Relaxed surfaces of IrZnCu2 (Cmcm)

Miller indices refer to the conventional cell with roughly a = 5.2 Å, b = 9.2 Å, c = 4.3 Å. A slab's termination, or an adsorbate's site, needn't be the most stable one. Unless it was free, the lattice is the bulk crystal's, which may come from another functional.

A (110) slab (12 Cu, 6 Ir and 6 Zn atoms), relaxed in r2SCAN:
24
Lattice="4.2338 0 0 0 5.2998 0 0 0 26.3278" pbc="T T F"
Zn 3.175 3.936 7.157
Cu 3.175 1.388 7.329
Cu 1.058 0.073 7.8
Ir 1.058 2.724 7.92
Ir 3.175 5.168 9.395
Cu 3.175 2.533 9.501
Cu 1.058 1.253 10.104
Zn 1.058 3.911 10.178
Zn 3.175 1.149 11.626
Cu 3.175 3.805 11.709
Cu 1.058 2.554 12.369
Ir 1.058 5.204 12.427
Ir 3.175 2.294 13.901
Cu 3.175 4.944 13.959
Cu 1.058 3.693 14.619
Zn 1.058 1.049 14.701
Zn 3.175 3.587 16.15
Cu 3.175 0.944 16.224
Cu 1.058 4.964 16.826
Ir 1.058 2.33 16.932
Ir 3.175 4.774 18.408
Cu 3.175 2.125 18.528
Cu 1.058 0.809 18.999
Zn 1.058 3.561 19.171

A (010) slab (12 Cu, 6 Ir and 6 Zn atoms), relaxed in r2SCAN:
24
Lattice="4.2338 0 0 0 5.1469 0 0 0 26.7987" pbc="T T F"
Cu 1.058 1.345 7.316
Cu 1.058 3.802 7.316
Zn 3.175 0 7.858
Ir 3.175 2.573 8.036
Ir 1.058 0 9.488
Zn 1.058 2.573 9.607
Cu 3.175 1.262 10.365
Cu 3.175 3.885 10.365
Cu 1.058 1.263 11.799
Cu 1.058 3.884 11.799
Zn 3.175 2.573 12.61
Ir 3.175 0 12.698
Ir 1.058 2.573 14.101
Zn 1.058 0 14.188
Cu 3.175 1.31 15
Cu 3.175 3.836 15
Cu 1.058 1.311 16.434
Cu 1.058 3.836 16.434
Zn 3.175 0 17.192
Ir 3.175 2.573 17.311
Ir 1.058 0 18.763
Zn 1.058 2.573 18.941
Cu 3.175 1.229 19.483
Cu 3.175 3.918 19.483

A (001) slab (12 Cu, 6 Ir and 6 Zn atoms), relaxed in r2SCAN:
24
Lattice="5.1469 0 0 2.5734 4.6331 0 0 0 24.9044" pbc="T T F"
Zn 2.573 3.056 7.039
Cu 1.275 0.64 7.154
Cu 3.871 0.64 7.154
Ir 5.147 2.964 7.279
Ir 2.573 1.593 9.204
Zn 5.147 1.505 9.318
Cu 3.88 3.898 9.299
Cu 6.413 3.898 9.299
Cu 1.312 0.707 11.379
Cu 3.835 0.707 11.379
Ir 5.147 3.019 11.429
Zn 2.573 3.082 11.363
Ir 2.573 1.614 13.475
Zn 5.147 1.551 13.541
Cu 3.885 3.926 13.525
Cu 6.409 3.926 13.525
Cu 1.307 0.735 15.605
Cu 3.84 0.735 15.605
Zn 2.573 3.128 15.586
Ir 5.147 3.04 15.701
Ir 2.573 1.669 17.625
Cu 3.849 3.993 17.75
Cu 6.445 3.993 17.75
Zn 5.147 1.577 17.865

A (100) slab (16 Cu, 8 Ir and 8 Zn atoms), relaxed in r2SCAN:
32
Lattice="4.2338 0 0 0 9.2661 0 0 0 24.5708" pbc="T T F"
Cu 3.175 0.684 7.418
Cu 1.058 8.582 7.418
Zn 3.175 3.025 8.333
Zn 1.058 6.241 8.333
Ir 1.058 1.606 8.529
Ir 3.175 7.66 8.529
Cu 1.058 3.947 9.561
Cu 3.175 5.319 9.561
Cu 3.175 0.688 9.851
Cu 1.058 8.579 9.851
Ir 3.175 3.076 10.91
Ir 1.058 6.191 10.91
Zn 1.058 1.585 11.088
Zn 3.175 7.681 11.088
Cu 1.058 3.908 12.202
Cu 3.175 5.358 12.202
Cu 3.175 0.725 12.369
Cu 1.058 8.542 12.369
Zn 3.175 3.048 13.483
Zn 1.058 6.218 13.483
Ir 1.058 1.557 13.661
Ir 3.175 7.709 13.661
Cu 1.058 3.945 14.72
Cu 3.175 5.321 14.72
Cu 3.175 0.686 15.01
Cu 1.058 8.58 15.01
Ir 3.175 3.027 16.042
Ir 1.058 6.239 16.042
Zn 1.058 1.608 16.238
Zn 3.175 7.658 16.238
Cu 1.058 3.949 17.153
Cu 3.175 5.317 17.153

A (110) slab (8 Cu, 4 Ir and 4 Zn atoms), relaxed in RPBE:
16
Lattice="4.3287 0 0 0 5.4058 0 0 0 21.9698" pbc="T T F"
Zn 3.247 3.968 7.156
Cu 3.247 1.386 7.325
Cu 1.082 0.039 7.808
Ir 1.082 2.743 7.952
Ir 3.247 5.247 9.429
Cu 3.247 2.557 9.557
Cu 1.082 1.231 10.162
Zn 1.082 3.986 10.228
Zn 3.247 1.126 11.742
Cu 3.247 3.88 11.808
Cu 1.082 2.554 12.413
Ir 1.082 5.27 12.541
Ir 3.247 2.368 14.018
Cu 3.247 5.073 14.162
Cu 1.082 3.725 14.645
Zn 1.082 1.144 14.814

A (110) slab with O added as an adsorbate (16 Cu, 8 Ir, 1 O and 8 Zn atoms), relaxed in RPBE with the first 16 atoms held:
33
Lattice="4.3287 5.4058 0 -4.3287 5.4058 0 0 0 21.9698" pbc="T T F"
Zn -1.082 3.968 5.906
Zn -1.082 9.374 5.906
Cu -1.082 1.386 6.075
Cu -1.082 6.792 6.075
Cu -3.247 5.444 6.558
Cu 1.082 5.444 6.558
Ir 1.082 2.743 6.702
Ir 1.082 8.149 6.702
Ir -1.082 5.247 8.179
Ir 3.247 5.247 8.179
Cu -1.082 2.557 8.307
Cu -1.082 7.963 8.307
Cu -3.247 6.637 8.912
Cu 1.082 6.637 8.912
Zn 1.082 3.986 8.978
Zn 1.082 9.391 8.978
Zn -1.076 6.537 10.474
Zn 3.237 6.565 10.522
Cu -1.074 9.295 10.515
Cu -1.101 3.851 10.568
Cu 1.056 2.565 11.199
Cu 1.099 7.958 11.179
Ir 1.087 5.243 11.279
Ir -3.248 5.3 11.282
Ir -1.076 7.828 12.713
Cu -1.093 5.15 12.845
Cu 3.221 5.082 12.828
Ir -1.135 2.428 12.867
Cu 1.04 9.191 13.389
Cu 1.084 3.834 13.465
Zn 1.033 6.574 13.525
Zn -3.14 6.44 13.631
O 0.095 2.456 14.452

A (110) slab with O added as an adsorbate (16 Cu, 8 Ir, 1 O and 8 Zn atoms), relaxed in RPBE with the first 16 atoms held:
33
Lattice="4.3287 5.4058 0 -4.3287 5.4058 0 0 0 21.9698" pbc="T T F"
Zn -1.082 3.968 5.906
Zn -1.082 9.374 5.906
Cu -1.082 1.386 6.075
Cu -1.082 6.792 6.075
Cu -3.247 5.444 6.558
Cu 1.082 5.444 6.558
Ir 1.082 2.743 6.702
Ir 1.082 8.149 6.702
Ir -1.082 5.247 8.179
Ir 3.247 5.247 8.179
Cu -1.082 2.557 8.307
Cu -1.082 7.963 8.307
Cu -3.247 6.637 8.912
Cu 1.082 6.637 8.912
Zn 1.082 3.986 8.978
Zn 1.082 9.391 8.978
Zn -1.091 6.518 10.478
Zn 3.246 6.528 10.471
Cu -1.095 9.29 10.546
Cu -1.083 3.896 10.573
Cu 1.025 2.59 11.2
Cu 1.033 7.958 11.152
Ir -3.219 5.269 11.301
Ir 1.08 5.293 11.286
Ir -1.19 2.304 12.734
Ir -1.19 7.774 12.716
Cu 3.221 5.046 12.868
Cu -1.217 5.063 13.023
Cu 0.973 9.072 13.381
Cu 1.087 3.706 13.54
Zn -3.366 6.545 13.558
Zn 1.089 6.535 13.746
O 0.08 5.033 14.451

A (110) slab with CO added as an adsorbate (1 C, 16 Cu, 8 Ir, 1 O and 8 Zn atoms), relaxed in RPBE with the first 16 atoms held:
34
Lattice="4.3287 5.4058 0 -4.3287 5.4058 0 0 0 21.9698" pbc="T T F"
Zn -1.082 3.968 5.906
Zn -1.082 9.374 5.906
Cu -1.082 1.386 6.075
Cu -1.082 6.792 6.075
Cu -3.247 5.444 6.558
Cu 1.082 5.444 6.558
Ir 1.082 2.743 6.702
Ir 1.082 8.149 6.702
Ir -1.082 5.247 8.179
Ir 3.247 5.247 8.179
Cu -1.082 2.557 8.307
Cu -1.082 7.963 8.307
Cu -3.247 6.637 8.912
Cu 1.082 6.637 8.912
Zn 1.082 3.986 8.978
Zn 1.082 9.391 8.978
Cu -1.083 3.892 10.534
Zn -1.083 6.571 10.531
Zn 3.246 6.556 10.482
Cu -1.083 9.261 10.6
Cu 1.129 2.558 11.198
Ir -3.251 5.273 11.249
Ir 1.085 5.273 11.249
Cu 1.034 7.964 11.198
Ir -1.083 2.433 12.737
Cu -1.083 5.128 12.838
Cu 3.245 5.146 12.88
Ir -1.084 7.867 13.116
Cu 1.012 3.827 13.395
Cu 1.15 9.232 13.394
Zn -3.321 6.552 13.509
Zn 1.153 6.553 13.509
C -1.09 7.975 14.957
O -1.094 8.057 16.124

A (110) slab (16 Cu, 8 Ir and 8 Zn atoms), relaxed in RPBE with the first 16 atoms held:
32
Lattice="4.3287 5.4058 0 -4.3287 5.4058 0 0 0 21.9698" pbc="T T F"
Zn -1.082 3.968 5.906
Zn -1.082 9.374 5.906
Cu -1.082 1.386 6.075
Cu -1.082 6.792 6.075
Cu -3.247 5.444 6.558
Cu 1.082 5.444 6.558
Ir 1.082 2.743 6.702
Ir 1.082 8.149 6.702
Ir -1.082 5.247 8.179
Ir 3.247 5.247 8.179
Cu -1.082 2.557 8.307
Cu -1.082 7.963 8.307
Cu -3.247 6.637 8.912
Cu 1.082 6.637 8.912
Zn 1.082 3.986 8.978
Zn 1.082 9.391 8.978
Zn -1.082 6.533 10.494
Zn 3.247 6.533 10.493
Cu -1.082 3.88 10.555
Cu -1.082 9.285 10.555
Cu 1.082 2.559 11.164
Cu 1.082 7.965 11.164
Ir -3.247 5.273 11.29
Ir 1.082 5.273 11.29
Ir -1.082 2.378 12.77
Ir -1.082 7.786 12.772
Cu -1.082 5.08 12.904
Cu 3.247 5.08 12.906
Cu 1.081 3.735 13.399
Cu 1.083 9.141 13.399
Zn -3.246 6.557 13.56
Zn 1.082 6.557 13.56
